Relaxed surfaces of SiBe2S2Br4 (Ibam)

Miller indices refer to the conventional cell with roughly a = 10.4 Å, b = 17.3 Å, c = 5.5 Å. A slab's termination, or an adsorbate's site, needn't be the most stable one. Unless it was free, the lattice is the bulk crystal's, which may come from another functional.

A (130) slab (12 Be, 24 Br, 12 S and 6 Si atoms), relaxed in r2SCAN:
54
Lattice="5.5512 0 0 2.7756 18.0132 0 0 0 27.2713" pbc="T T F"
Br 2.776 6.042 6.946
Br 5.551 12.108 6.92
S 5.551 0.14 7.048
Br 5.551 8.123 8.114
Br 2.776 14.184 8.098
S 2.776 2.098 8.208
Si 1.387 0.531 8.619
Si 4.164 0.531 8.619
Be 1.389 6.494 8.579
Be 4.162 6.494 8.579
Be 4.165 12.549 8.557
Be 6.938 12.549 8.557
Br 5.551 4.857 9.033
Br 2.776 10.913 9.003
S 5.551 16.97 9.014
S 5.551 0.93 10.192
Br 2.776 6.957 10.214
Br 5.551 12.995 10.194
Br 2.776 3.269 12.017
Br 2.776 15.254 12.01
S 5.551 9.295 12.081
Br 5.551 5.388 13.143
Br 5.551 17.369 13.135
S 2.776 11.309 13.17
Be 1.388 3.764 13.641
Be 4.163 3.764 13.641
Si 4.164 9.756 13.636
Si 6.939 9.756 13.636
Be 4.163 15.748 13.631
Be 6.939 15.748 13.631
Br 5.551 2.143 14.137
S 2.776 8.203 14.102
Br 5.551 14.124 14.129
S 5.551 10.217 15.191
Br 2.776 4.258 15.261
Br 2.776 16.243 15.255
S 2.776 0.569 17.079
Br 5.551 6.517 17.077
Br 2.776 12.555 17.057
Br 5.551 14.655 18.238
S 5.551 2.542 18.257
Br 2.776 8.599 18.269
Si 1.388 0.968 18.652
Si 4.163 0.968 18.652
Be 1.387 6.963 18.714
Be 4.165 6.963 18.714
Be 4.162 13.018 18.692
Be 6.94 13.018 18.692
S 2.776 17.414 19.063
Br 2.776 5.328 19.173
Br 5.551 11.389 19.157
S 2.776 1.359 20.223
Br 2.776 13.471 20.325
Br 5.551 7.404 20.351

A (100) slab (8 Be, 16 Br, 8 S and 4 Si atoms), relaxed in r2SCAN:
36
Lattice="5.5512 0 0 0 17.2474 0 0 0 21.5743" pbc="T T F"
Br 0 4.498 6.934
Br 2.776 6.888 6.882
Br 0 10.359 6.882
Br 2.776 12.749 6.934
S 2.776 1.138 7.092
S 0 16.11 7.092
Be 1.389 5.718 8.111
Be 4.162 5.718 8.111
Be 1.387 11.529 8.111
Be 4.164 11.529 8.111
Si 1.388 0 8.245
Si 4.163 0 8.245
Br 2.776 4.547 9.338
Br 0 6.947 9.284
Br 2.776 10.301 9.284
Br 0 12.701 9.338
S 0 1.147 9.392
S 2.776 16.101 9.392
Br 0 4.077 12.237
S 2.776 7.477 12.182
S 0 9.77 12.182
Br 2.776 13.17 12.237
Br 2.776 1.677 12.29
Br 0 15.57 12.29
Si 1.388 8.624 13.329
Si 4.163 8.624 13.329
Be 1.387 2.905 13.463
Be 4.164 2.905 13.463
Be 1.389 14.342 13.463
Be 4.162 14.342 13.463
S 0 7.486 14.482
S 2.776 9.761 14.482
Br 2.776 4.126 14.64
Br 0 13.122 14.64
Br 0 1.736 14.692
Br 2.776 15.512 14.692

A (110) slab (8 Be, 16 Br, 8 S and 4 Si atoms), relaxed in r2SCAN with the first 20 atoms held:
36
Lattice="5.5512 0 0 2.7756 10.1073 0 0 0 32.1111" pbc="T T F"
Be 1.388 0.585 11.53
Be 4.163 0.585 11.53
Br 5.551 2.233 11.926
Br 5.551 6.202 12.867
Br 2.776 0.187 13.181
Br 2.776 4.156 14.122
Be 4.163 5.804 14.518
Be 6.939 5.804 14.518
Br 2.776 7.455 14.917
S 5.551 1.273 15.946
Br 5.551 5.405 16.165
S 5.551 9.421 17.143
Si 1.388 0.89 17.522
Si 4.163 0.89 17.522
S 2.776 2.467 17.9
Br 2.776 6.483 18.878
S 5.551 0.508 19.098
Br 5.551 4.433 20.127
Be 4.163 6.084 20.525
Be 6.939 6.084 20.525
S 2.776 5.849 7.03
S 5.551 3.9 8.224
Si 4.163 5.476 8.605
Si 6.939 5.476 8.605
S 5.551 7.056 8.969
Br 2.776 0.983 9.882
S 2.776 5.102 10.184
Br 2.776 9.045 11.12
Br 5.551 7.731 20.93
Br 2.776 1.608 21.857
Br 2.776 5.688 22.175
Br 2.776 9.682 23.134
Be 1.387 1.227 23.513
Be 4.164 1.227 23.513
Br 5.551 2.877 23.909
Br 2.776 0.842 25.162

A (150) slab (16 Be, 32 Br, 16 S and 8 Si atoms), relaxed in r2SCAN:
72
Lattice="5.5512 0 0 2.7756 27.7328 0 0 0 28.927" pbc="T T F"
Br 5.552 25.325 7.026
Br 2.776 27.584 7.805
S 2.775 19.488 8.097
Be 4.164 26.063 8.551
Be 6.94 26.063 8.551
Br 5.55 13.423 8.946
S 5.551 21.621 8.907
Br 2.776 24.532 9.289
Si 4.162 20.145 9.578
Si 6.939 20.145 9.578
Br 2.775 15.68 9.738
Br 5.552 26.813 10.075
Br 2.775 7.365 10.173
S 5.551 18.661 10.232
Be 4.163 14.151 10.477
Be 6.937 14.151 10.477
Br 5.551 9.653 10.86
S 2.775 20.811 11.057
Br 2.774 12.618 11.203
S 5.551 1.614 11.551
Be 1.388 8.163 11.668
Be 4.162 8.163 11.668
Br 5.55 14.884 12.007
S 2.776 3.781 12.243
Br 5.551 6.666 12.471
Br 5.552 23.447 12.47
Si 1.388 2.347 12.997
Si 4.164 2.347 12.997
Br 2.775 8.966 13.165
Br 2.776 25.715 13.253
Br 2.775 17.477 13.406
S 2.776 0.906 13.743
Be 4.164 24.189 13.997
Be 6.939 24.189 13.997
Br 5.55 19.747 14.189
S 5.551 3.088 14.44
S 5.551 11.59 14.487
Br 2.776 22.663 14.737
Be 4.162 18.221 14.929
Be 6.938 18.221 14.929
S 2.775 13.771 15.184
Br 5.552 24.933 15.521
Br 5.55 16.695 15.674
Br 2.776 5.711 15.762
Si 1.388 12.331 15.93
Si 4.163 12.331 15.93
Br 5.552 8.012 16.456
Br 2.775 18.963 16.457
S 2.775 10.896 16.684
Br 2.777 27.526 16.92
Be 1.389 6.515 17.259
Be 4.163 6.515 17.259
S 5.551 13.063 17.376
Br 2.777 2.06 17.724
S 5.552 21.599 17.87
Br 5.552 5.025 18.067
Be 1.388 0.527 18.45
Be 4.165 0.527 18.45
S 2.776 23.75 18.695
Br 2.776 7.312 18.754
Br 2.775 15.598 18.852
Br 5.552 26.731 19.189
Si 4.164 22.266 19.349
Si 6.939 22.266 19.349
Br 5.551 17.878 19.638
Br 5.552 1.255 19.981
S 2.776 20.79 20.02
Be 4.163 16.348 20.376
Be 6.938 16.348 20.376
S 5.552 22.922 20.83
Br 5.551 14.827 21.122
Br 2.775 17.086 21.901
